Relaxed surfaces of Zr3SiO8 (I-42m)

Miller indices refer to the conventional cell with roughly a = 5.0 Å, c = 10.5 Å. A slab's termination, or an adsorbate's site, needn't be the most stable one. Unless it was free, the lattice is the bulk crystal's, which may come from another functional.

A (100) slab with H2O added as an adsorbate (2 H, 49 O, 6 Si and 18 Zr atoms), relaxed in r2SCAN with the first 24 atoms held:
75
Lattice="9.9327 0 0 0 10.4552 0 0 0 21.9625" pbc="T T F"
O 3.731 0.83 6.225
O 8.728 0.814 6.215
O 0.89 5.971 6.349
O 1.4 8.969 6.294
O 6.328 8.974 6.256
O 4.075 3.8 6.405
O 9.036 3.789 6.392
O 5.865 5.986 6.371
Zr 2.248 7.36 7.065
Zr 7.204 7.413 7.103
Zr 2.928 2.306 7.216
Zr 7.904 2.284 7.195
Si 4.875 4.984 7.207
Si 9.825 4.979 7.195
Zr 5.044 10.14 7.244
Zr 0.102 10.14 7.259
O 1.011 1.632 7.82
O 5.983 1.62 7.798
O 3.641 5.849 7.932
O 8.594 5.848 7.914
O 4.011 8.556 7.98
O 8.982 8.558 7.972
O 0.864 4.294 8.358
O 5.834 4.284 8.375
O 3.605 0.836 8.777
O 8.542 0.823 8.764
O 1.4 6.925 8.752
O 6.357 6.866 8.766
O 8.32 3.362 8.937
O 6.409 9.476 8.899
O 3.387 3.352 9.009
O 1.363 9.625 9.019
Zr 0.067 2.51 9.577
Zr 5.179 2.517 9.563
Si 2.544 0.041 9.747
Zr 2.383 5.223 9.719
Zr 7.335 5.2 9.746
Si 7.47 10.439 9.701
Zr 5.054 7.93 9.853
Zr 0.096 7.984 9.869
O 6.39 0.906 10.508
O 3.337 7.087 10.474
O 8.332 7.103 10.482
O 1.618 1.087 10.64
O 6.376 3.579 10.723
O 1.294 3.657 10.687
O 3.592 9.603 10.655
O 8.545 9.616 10.657
O 5.745 6.143 11.055
O 0.855 6.215 11.102
O 4.091 1.851 11.448
O 9.039 1.853 11.362
O 3.547 4.569 11.507
O 8.557 4.635 11.461
O 5.976 8.797 11.646
O 0.97 8.882 11.667
Zr 2.365 2.733 12.043
Zr 5.122 0.237 12.213
Zr 0.044 0.341 12.248
Si 4.76 5.463 12.224
Si 9.735 5.533 12.181
Zr 2.884 8.172 12.223
Zr 7.888 8.192 12.231
Zr 7.151 3.139 12.608
O 3.972 6.656 13.024
O 8.973 6.688 13.043
O 0.751 4.52 13.118
O 5.712 4.493 13.123
O 1.352 1.522 13.219
O 6.282 1.457 13.22
O 3.731 9.632 13.217
O 8.638 9.688 13.25
H 0.129 4.004 13.696
O 8.535 3.338 14.082
H 8.419 2.958 14.956

A (100) slab with H2O added as an adsorbate (2 H, 49 O, 6 Si and 18 Zr atoms), relaxed in r2SCAN with the first 24 atoms held:
75
Lattice="9.9327 0 0 0 10.4552 0 0 0 21.9625" pbc="T T F"
O 3.731 0.83 6.225
O 8.728 0.814 6.215
O 0.89 5.971 6.349
O 1.4 8.969 6.294
O 6.328 8.974 6.256
O 4.075 3.8 6.405
O 9.036 3.789 6.392
O 5.865 5.986 6.371
Zr 2.248 7.36 7.065
Zr 7.204 7.413 7.103
Zr 2.928 2.306 7.216
Zr 7.904 2.284 7.195
Si 4.875 4.984 7.207
Si 9.825 4.979 7.195
Zr 5.044 10.14 7.244
Zr 0.102 10.14 7.259
O 1.011 1.632 7.82
O 5.983 1.62 7.798
O 3.641 5.849 7.932
O 8.594 5.848 7.914
O 4.011 8.556 7.98
O 8.982 8.558 7.972
O 0.864 4.294 8.358
O 5.834 4.284 8.375
O 1.402 6.885 8.747
O 3.576 0.832 8.776
O 8.572 0.832 8.77
O 6.357 6.918 8.773
O 1.417 9.514 8.945
O 8.349 3.349 8.993
O 3.36 3.365 8.951
O 6.344 9.608 8.99
Zr 0.201 2.528 9.567
Zr 5.046 2.509 9.573
Si 2.502 0.008 9.728
Si 7.509 0.033 9.736
Zr 2.374 5.211 9.748
Zr 7.355 5.22 9.715
Zr 0.108 7.938 9.859
Zr 5.048 7.989 9.868
O 1.44 0.942 10.544
O 3.36 7.11 10.494
O 8.318 7.085 10.462
O 6.574 1.077 10.624
O 8.558 9.6 10.65
O 1.405 3.598 10.713
O 6.265 3.654 10.69
O 3.577 9.628 10.672
O 0.788 6.151 11.048
O 5.833 6.22 11.12
O 9.049 1.848 11.444
O 4.074 1.865 11.381
O 3.6 4.641 11.445
O 8.527 4.564 11.493
O 1.015 8.803 11.661
O 5.934 8.886 11.656
Zr 7.332 2.734 12.047
Zr 0.145 0.235 12.222
Si 4.773 5.528 12.186
Si 9.739 5.457 12.216
Zr 2.927 8.195 12.248
Zr 7.845 8.156 12.21
Zr 5.014 0.338 12.251
Zr 2.194 3.115 12.581
O 8.945 6.647 13.014
O 0.76 4.481 13.107
O 5.722 4.511 13.121
O 4.008 6.682 13.051
O 1.294 1.456 13.236
O 6.33 1.514 13.216
O 8.683 9.617 13.21
O 3.685 9.686 13.264
H 5.094 4.006 13.704
O 3.552 3.388 14.064
H 3.334 3.305 14.997

A (100) slab with H2O added as an adsorbate (2 H, 49 O, 6 Si and 18 Zr atoms), relaxed in r2SCAN with the first 24 atoms held:
75
Lattice="9.9327 0 0 0 10.4552 0 0 0 21.9625" pbc="T T F"
O 3.731 0.83 6.225
O 8.728 0.814 6.215
O 0.89 5.971 6.349
O 1.4 8.969 6.294
O 6.328 8.974 6.256
O 4.075 3.8 6.405
O 9.036 3.789 6.392
O 5.865 5.986 6.371
Zr 2.248 7.36 7.065
Zr 7.204 7.413 7.103
Zr 2.928 2.306 7.216
Zr 7.904 2.284 7.195
Si 4.875 4.984 7.207
Si 9.825 4.979 7.195
Zr 5.044 10.14 7.244
Zr 0.102 10.14 7.259
O 1.011 1.632 7.82
O 5.983 1.62 7.798
O 3.641 5.849 7.932
O 8.594 5.848 7.914
O 4.011 8.556 7.98
O 8.982 8.558 7.972
O 0.864 4.294 8.358
O 5.834 4.284 8.375
O 3.594 0.842 8.799
O 8.553 0.831 8.789
O 1.432 6.922 8.75
O 6.365 6.907 8.772
O 8.344 3.359 8.95
O 6.369 9.548 8.945
O 3.385 3.361 8.968
O 1.395 9.598 8.985
Zr 5.098 2.494 9.548
Zr 0.114 2.504 9.551
Si 7.474 0.007 9.738
Zr 2.418 5.237 9.734
Zr 7.372 5.232 9.717
Si 2.533 0.024 9.778
Zr 0.146 7.971 9.882
Zr 5.037 7.957 9.883
O 3.362 7.069 10.536
O 8.36 7.074 10.488
O 1.537 1.038 10.624
O 6.456 0.989 10.578
O 1.373 3.603 10.635
O 6.36 3.582 10.64
O 3.603 9.615 10.688
O 8.54 9.603 10.67
O 0.85 6.132 11.007
O 5.841 6.143 11.054
O 4.048 1.873 11.503
O 9.013 1.867 11.48
O 3.64 4.561 11.495
O 8.591 4.571 11.497
O 6.002 8.818 11.643
O 1.019 8.85 11.599
Zr 0.094 0.254 12.233
Zr 5.068 0.252 12.237
Zr 2.245 2.878 12.221
Si 4.897 5.396 12.219
Si 9.868 5.38 12.185
Zr 7.885 8.115 12.21
Zr 7.203 2.931 12.271
Zr 2.925 8.075 12.382
O 0.94 4.402 13.023
O 5.901 4.387 13.03
O 9.157 6.614 13.039
O 4.161 6.589 13.064
O 1.36 1.413 13.233
O 6.357 1.411 13.22
O 8.717 9.541 13.242
O 3.795 9.575 13.285
H 0.558 7.204 13.693
O 1.529 7.377 13.942
H 1.839 6.581 14.391

A (100) slab with H2O added as an adsorbate (2 H, 49 O, 6 Si and 18 Zr atoms), relaxed in r2SCAN with the first 24 atoms held:
75
Lattice="9.9327 0 0 0 10.4552 0 0 0 21.9625" pbc="T T F"
O 3.731 0.83 6.225
O 8.728 0.814 6.215
O 0.89 5.971 6.349
O 1.4 8.969 6.294
O 6.328 8.974 6.256
O 4.075 3.8 6.405
O 9.036 3.789 6.392
O 5.865 5.986 6.371
Zr 2.248 7.36 7.065
Zr 7.204 7.413 7.103
Zr 2.928 2.306 7.216
Zr 7.904 2.284 7.195
Si 4.875 4.984 7.207
Si 9.825 4.979 7.195
Zr 5.044 10.14 7.244
Zr 0.102 10.14 7.259
O 1.011 1.632 7.82
O 5.983 1.62 7.798
O 3.641 5.849 7.932
O 8.594 5.848 7.914
O 4.011 8.556 7.98
O 8.982 8.558 7.972
O 0.864 4.294 8.358
O 5.834 4.284 8.375
O 3.605 0.836 8.777
O 8.543 0.823 8.765
O 1.4 6.925 8.752
O 6.357 6.867 8.766
O 8.32 3.36 8.935
O 6.41 9.476 8.9
O 3.388 3.352 9.008
O 1.364 9.625 9.019
Zr 0.067 2.512 9.578
Zr 5.179 2.517 9.562
Si 2.543 0.041 9.748
Zr 2.385 5.222 9.719
Zr 7.338 5.2 9.745
Si 7.471 10.439 9.702
Zr 5.056 7.93 9.853
Zr 0.098 7.984 9.871
O 6.391 0.906 10.508
O 3.34 7.086 10.474
O 8.335 7.103 10.482
O 1.616 1.087 10.639
O 6.378 3.579 10.72
O 1.295 3.657 10.686
O 3.592 9.603 10.656
O 8.545 9.617 10.66
O 5.749 6.142 11.056
O 0.861 6.215 11.105
O 4.091 1.849 11.447
O 9.037 1.856 11.371
O 8.566 4.633 11.447
O 3.55 4.567 11.504
O 5.976 8.797 11.645
O 0.972 8.882 11.668
Zr 2.365 2.732 12.042
Zr 5.121 0.235 12.213
Si 4.764 5.459 12.224
Si 9.74 5.528 12.179
Zr 2.886 8.168 12.224
Zr 7.888 8.189 12.232
Zr 0.044 0.338 12.251
Zr 7.157 3.132 12.599
O 3.975 6.652 13.023
O 8.974 6.681 13.042
O 0.758 4.516 13.117
O 5.716 4.485 13.119
O 1.356 1.518 13.217
O 6.282 1.455 13.22
O 3.733 9.627 13.218
O 8.641 9.681 13.252
H 0.133 4.008 13.7
O 8.532 3.376 14.07
H 8.376 3.165 14.993

A (100) slab with H2O added as an adsorbate (2 H, 49 O, 6 Si and 18 Zr atoms), relaxed in r2SCAN with the first 24 atoms held:
75
Lattice="9.9327 0 0 0 10.4552 0 0 0 21.9625" pbc="T T F"
O 3.731 0.83 6.225
O 8.728 0.814 6.215
O 0.89 5.971 6.349
O 1.4 8.969 6.294
O 6.328 8.974 6.256
O 4.075 3.8 6.405
O 9.036 3.789 6.392
O 5.865 5.986 6.371
Zr 2.248 7.36 7.065
Zr 7.204 7.413 7.103
Zr 2.928 2.306 7.216
Zr 7.904 2.284 7.195
Si 4.875 4.984 7.207
Si 9.825 4.979 7.195
Zr 5.044 10.14 7.244
Zr 0.102 10.14 7.259
O 1.011 1.632 7.82
O 5.983 1.62 7.798
O 3.641 5.849 7.932
O 8.594 5.848 7.914
O 4.011 8.556 7.98
O 8.982 8.558 7.972
O 0.864 4.294 8.358
O 5.834 4.284 8.375
O 1.403 6.885 8.747
O 3.575 0.831 8.775
O 8.572 0.832 8.77
O 6.356 6.918 8.772
O 1.416 9.514 8.945
O 8.349 3.349 8.993
O 3.36 3.365 8.951
O 6.345 9.608 8.989
Zr 0.201 2.529 9.567
Zr 5.046 2.507 9.572
Si 2.501 0.009 9.728
Si 7.51 0.033 9.735
Zr 7.354 5.22 9.715
Zr 2.374 5.21 9.75
Zr 0.108 7.937 9.859
Zr 5.047 7.988 9.868
O 1.44 0.942 10.545
O 3.36 7.109 10.494
O 8.317 7.086 10.462
O 6.577 1.077 10.625
O 8.558 9.6 10.649
O 1.405 3.598 10.713
O 6.265 3.654 10.69
O 3.576 9.626 10.671
O 0.787 6.151 11.048
O 5.833 6.219 11.121
O 9.05 1.849 11.445
O 4.077 1.861 11.372
O 3.597 4.641 11.451
O 8.525 4.565 11.491
O 1.014 8.803 11.662
O 5.932 8.887 11.655
Zr 7.332 2.735 12.047
Zr 0.143 0.234 12.223
Zr 5.014 0.34 12.25
Si 4.773 5.529 12.187
Si 9.736 5.459 12.216
Zr 2.927 8.196 12.248
Zr 7.843 8.157 12.209
Zr 2.185 3.113 12.585
O 8.941 6.647 13.013
O 0.755 4.483 13.108
O 5.72 4.51 13.122
O 4.01 6.684 13.052
O 1.292 1.455 13.241
O 6.33 1.515 13.216
O 8.681 9.618 13.21
O 3.684 9.688 13.264
H 5.093 3.997 13.698
O 3.558 3.356 14.058
H 3.391 3.136 14.977

A (100) slab with NH3 added as an adsorbate (3 H, 1 N, 48 O, 6 Si and 18 Zr atoms), relaxed in r2SCAN with the first 24 atoms held:
76
Lattice="9.9327 0 0 0 10.4552 0 0 0 21.9625" pbc="T T F"
O 3.731 0.83 6.225
O 8.728 0.814 6.215
O 0.89 5.971 6.349
O 1.4 8.969 6.294
O 6.328 8.974 6.256
O 4.075 3.8 6.405
O 9.036 3.789 6.392
O 5.865 5.986 6.371
Zr 2.248 7.36 7.065
Zr 7.204 7.413 7.103
Zr 2.928 2.306 7.216
Zr 7.904 2.284 7.195
Si 4.875 4.984 7.207
Si 9.825 4.979 7.195
Zr 5.044 10.14 7.244
Zr 0.102 10.14 7.259
O 1.011 1.632 7.82
O 5.983 1.62 7.798
O 3.641 5.849 7.932
O 8.594 5.848 7.914
O 4.011 8.556 7.98
O 8.982 8.558 7.972
O 0.864 4.294 8.358
O 5.834 4.284 8.375
O 3.589 0.821 8.813
O 8.542 0.799 8.809
O 1.459 6.944 8.804
O 6.385 6.882 8.831
O 3.435 3.345 8.913
O 8.328 3.33 8.861
O 1.355 9.626 9.001
O 6.353 9.596 8.958
Zr 5.14 2.531 9.614
Zr 0.08 2.566 9.627
Zr 7.48 5.094 9.704
Zr 2.509 5.171 9.682
Zr 5.033 8.025 9.745
Si 7.492 -0.001 9.801
Si 2.494 0.058 9.782
Zr 0.172 8.06 9.908
O 8.464 6.971 10.394
O 3.549 6.922 10.469
O 1.547 3.565 10.588
O 3.489 9.516 10.645
O 6.474 0.937 10.715
O 1.525 1.053 10.661
O 6.515 3.496 10.689
O 8.482 9.513 10.738
O 9.051 4.479 11.018
O 9 1.772 11.301
O 3.907 4.421 11.272
O 1.174 6.224 11.277
O 6.23 6.058 11.45
O 4.069 1.746 11.484
O 5.894 8.71 11.552
O 0.954 8.836 11.68
Si 0.08 5.253 12.123
Zr 7.697 7.622 12.063
Zr 2.327 2.735 12.173
Zr 2.819 7.753 12.19
Zr 4.851 10.41 12.236
Zr 9.888 0.315 12.34
Si 5.013 5.189 12.265
Zr 7.029 2.448 12.448
O 8.984 6.287 12.913
O 0.99 4.212 12.99
O 4.071 6.316 13.014
O 5.822 4.037 13.115
O 1.465 1.27 13.199
O 3.605 9.215 13.237
O 8.512 9.242 13.29
O 6.037 1.027 13.371
N 8.668 1.785 13.807
H 9.421 2.449 13.982
H 8.382 9.261 14.243
H 8.317 1.493 14.714

A (100) slab with NH3 added as an adsorbate (3 H, 1 N, 48 O, 6 Si and 18 Zr atoms), relaxed in r2SCAN with the first 24 atoms held:
76
Lattice="9.9327 0 0 0 10.4552 0 0 0 21.9625" pbc="T T F"
O 3.731 0.83 6.225
O 8.728 0.814 6.215
O 0.89 5.971 6.349
O 1.4 8.969 6.294
O 6.328 8.974 6.256
O 4.075 3.8 6.405
O 9.036 3.789 6.392
O 5.865 5.986 6.371
Zr 2.248 7.36 7.065
Zr 7.204 7.413 7.103
Zr 2.928 2.306 7.216
Zr 7.904 2.284 7.195
Si 4.875 4.984 7.207
Si 9.825 4.979 7.195
Zr 5.044 10.14 7.244
Zr 0.102 10.14 7.259
O 1.011 1.632 7.82
O 5.983 1.62 7.798
O 3.641 5.849 7.932
O 8.594 5.848 7.914
O 4.011 8.556 7.98
O 8.982 8.558 7.972
O 0.864 4.294 8.358
O 5.834 4.284 8.375
O 3.595 0.844 8.799
O 8.556 0.831 8.79
O 1.429 6.917 8.753
O 6.366 6.908 8.771
O 8.343 3.356 8.944
O 6.37 9.551 8.949
O 3.384 3.363 8.97
O 1.398 9.598 8.984
Zr 5.097 2.495 9.545
Zr 0.116 2.509 9.551
Si 7.479 0.008 9.741
Zr 2.421 5.241 9.741
Zr 7.378 5.229 9.714
Si 2.533 0.026 9.779
Zr 0.152 7.974 9.887
Zr 5.042 7.957 9.882
O 3.368 7.064 10.531
O 8.364 7.079 10.478
O 1.536 1.041 10.622
O 6.462 0.994 10.583
O 1.376 3.609 10.637
O 6.359 3.58 10.637
O 3.605 9.618 10.688
O 8.543 9.606 10.677
O 0.86 6.151 11.041
O 5.847 6.137 11.05
O 4.047 1.873 11.507
O 9.015 1.863 11.48
O 3.64 4.56 11.506
O 8.605 4.556 11.463
O 5.996 8.816 11.644
O 1.033 8.854 11.6
Zr 0.096 0.247 12.227
Zr 5.069 0.253 12.233
Zr 2.238 2.885 12.227
Si 4.909 5.39 12.219
Si 9.851 5.388 12.194
Zr 7.889 8.1 12.214
Zr 7.209 2.92 12.257
Zr 2.942 8.076 12.377
O 0.922 4.402 13.027
O 5.911 4.378 13.028
O 9.068 6.584 13.028
O 4.183 6.593 13.059
O 1.361 1.406 13.238
O 6.363 1.402 13.219
O 8.748 9.522 13.256
O 3.795 9.58 13.296
H 0.611 7.367 13.956
N 1.604 7.506 14.191
H 1.94 6.625 14.572
H 1.67 8.204 14.926

A (100) slab with NH3 added as an adsorbate (3 H, 1 N, 48 O, 6 Si and 18 Zr atoms), relaxed in r2SCAN with the first 24 atoms held:
76
Lattice="9.9327 0 0 0 10.4552 0 0 0 21.9625" pbc="T T F"
O 3.731 0.83 6.225
O 8.728 0.814 6.215
O 0.89 5.971 6.349
O 1.4 8.969 6.294
O 6.328 8.974 6.256
O 4.075 3.8 6.405
O 9.036 3.789 6.392
O 5.865 5.986 6.371
Zr 2.248 7.36 7.065
Zr 7.204 7.413 7.103
Zr 2.928 2.306 7.216
Zr 7.904 2.284 7.195
Si 4.875 4.984 7.207
Si 9.825 4.979 7.195
Zr 5.044 10.14 7.244
Zr 0.102 10.14 7.259
O 1.011 1.632 7.82
O 5.983 1.62 7.798
O 3.641 5.849 7.932
O 8.594 5.848 7.914
O 4.011 8.556 7.98
O 8.982 8.558 7.972
O 0.864 4.294 8.358
O 5.834 4.284 8.375
O 1.414 6.923 8.747
O 3.59 0.846 8.801
O 8.547 0.828 8.787
O 6.366 6.877 8.767
O 8.33 3.356 8.935
O 6.402 9.503 8.917
O 3.393 3.361 8.973
O 1.376 9.609 9.011
Zr 0.086 2.51 9.568
Zr 5.13 2.517 9.565
Zr 2.416 5.232 9.717
Zr 7.373 5.212 9.731
Si 7.471 10.449 9.728
Si 2.521 0.048 9.774
Zr 0.125 7.975 9.875
Zr 5.082 7.952 9.866
O 6.394 0.936 10.533
O 3.374 7.093 10.479
O 8.351 7.095 10.476
O 1.538 1.052 10.647
O 1.359 3.618 10.632
O 6.38 3.587 10.686
O 3.588 9.619 10.679
O 8.544 9.611 10.675
O 0.883 6.193 11.051
O 5.817 6.16 11.068
O 8.631 4.591 11.419
O 4.032 1.885 11.517
O 8.982 1.871 11.459
O 3.61 4.578 11.473
O 5.984 8.813 11.648
O 1.005 8.845 11.666
Zr 0.049 0.284 12.239
Zr 5.074 0.271 12.221
Zr 2.236 2.878 12.202
Si 4.836 5.436 12.218
Si 9.855 5.431 12.182
Zr 2.926 8.141 12.239
Zr 7.892 8.111 12.232
Zr 7.211 3.021 12.421
O 0.9 4.416 13.02
O 4.043 6.627 13.027
O 9.031 6.585 13.027
O 5.818 4.448 13.074
O 6.343 1.429 13.219
O 3.749 9.605 13.247
O 1.289 1.476 13.255
O 8.681 9.587 13.255
H 9.477 3.647 14.106
N 8.48 3.516 14.334
H 8.154 4.391 14.736
H 8.392 2.803 15.05

A (100) slab (48 O, 6 Si and 18 Zr atoms), relaxed in r2SCAN with the first 24 atoms held:
72
Lattice="9.9327 0 0 0 10.4552 0 0 0 21.9625" pbc="T T F"
O 3.731 0.83 6.225
O 8.728 0.814 6.215
O 0.89 5.971 6.349
O 1.4 8.969 6.294
O 6.328 8.974 6.256
O 4.075 3.8 6.405
O 9.036 3.789 6.392
O 5.865 5.986 6.371
Zr 2.248 7.36 7.065
Zr 7.204 7.413 7.103
Zr 2.928 2.306 7.216
Zr 7.904 2.284 7.195
Si 4.875 4.984 7.207
Si 9.825 4.979 7.195
Zr 5.044 10.14 7.244
Zr 0.102 10.14 7.259
O 1.011 1.632 7.82
O 5.983 1.62 7.798
O 3.641 5.849 7.932
O 8.594 5.848 7.914
O 4.011 8.556 7.98
O 8.982 8.558 7.972
O 0.864 4.294 8.358
O 5.834 4.284 8.375
O 1.413 6.913 8.747
O 3.588 0.846 8.799
O 8.55 0.835 8.786
O 6.364 6.878 8.763
O 8.34 3.366 8.948
O 6.405 9.503 8.912
O 3.387 3.365 8.97
O 1.392 9.582 8.989
Zr 0.106 2.507 9.566
Zr 5.1 2.495 9.561
Zr 2.413 5.239 9.724
Zr 7.378 5.229 9.714
Si 7.476 10.446 9.723
Si 2.515 0.037 9.766
Zr 0.131 7.97 9.884
Zr 5.08 7.958 9.87
O 6.402 0.936 10.527
O 3.372 7.098 10.486
O 8.349 7.092 10.471
O 1.502 1.024 10.611
O 1.377 3.611 10.641
O 6.375 3.571 10.673
O 3.591 9.625 10.677
O 8.553 9.613 10.667
O 0.865 6.177 11.044
O 5.819 6.158 11.049
O 4.034 1.895 11.495
O 8.99 1.898 11.474
O 3.621 4.592 11.501
O 8.604 4.603 11.484
O 5.983 8.822 11.643
O 1.019 8.844 11.666
Zr 0.069 0.301 12.237
Zr 5.086 0.307 12.221
Si 9.851 5.448 12.215
Si 4.852 5.459 12.221
Zr 7.898 8.133 12.238
Zr 2.218 2.956 12.27
Zr 7.211 3.067 12.348
Zr 2.945 8.17 12.253
O 0.907 4.431 13.028
O 9.055 6.634 13.025
O 4.073 6.653 13.031
O 5.865 4.476 13.058
O 1.336 1.462 13.236
O 6.368 1.487 13.191
O 3.768 9.634 13.248
O 8.686 9.61 13.243
